Relaxed surfaces of ZrIr3 (Pm-3m)

Miller indices refer to the conventional cell with roughly a = 4.0 Å. A slab's termination, or an adsorbate's site, needn't be the most stable one. Unless it was free, the lattice is the bulk crystal's, which may come from another functional.

A (111) slab with N added as an adsorbate (Ir12NZr4), relaxed in RPBE with the first 8 atoms held:
17
Lattice="5.6502 0 0 2.8251 4.8933 0 0 0 21.9201" pbc="T T F"
Zr 0 0 6.273
Ir 4.248 2.453 6.331
Ir 7.053 2.453 6.331
Ir 5.65 4.881 6.331
Zr 5.65 3.262 8.538
Ir 1.395 0.805 8.563
Ir 4.255 0.805 8.563
Ir 2.825 3.283 8.563
Zr 2.825 1.631 10.854
Ir 5.65 1.61 10.87
Ir 4.219 4.088 10.87
Ir 7.081 4.088 10.87
Zr 0 0 13.128
Ir 4.271 2.466 13.155
Ir 7.03 2.466 13.155
Ir 5.65 4.855 13.155
N 2.826 1.632 14.206

A (111) slab with N added as an adsorbate (Ir12NZr4), relaxed in RPBE with the first 8 atoms held:
17
Lattice="5.6502 0 0 2.8251 4.8933 0 0 0 21.9201" pbc="T T F"
Zr 0 0 6.273
Ir 4.248 2.453 6.331
Ir 7.053 2.453 6.331
Ir 5.65 4.881 6.331
Zr 5.65 3.262 8.538
Ir 1.395 0.805 8.563
Ir 4.255 0.805 8.563
Ir 2.825 3.283 8.563
Zr 2.829 1.629 10.84
Ir 5.662 1.595 10.874
Ir 4.226 4.084 10.897
Ir 7.099 4.086 10.874
Ir 1.453 2.423 13.051
Ir 4.353 2.443 13.185
Zr 2.91 4.844 13.182
Ir 5.711 4.795 13.185
N 3.849 1.04 14.337
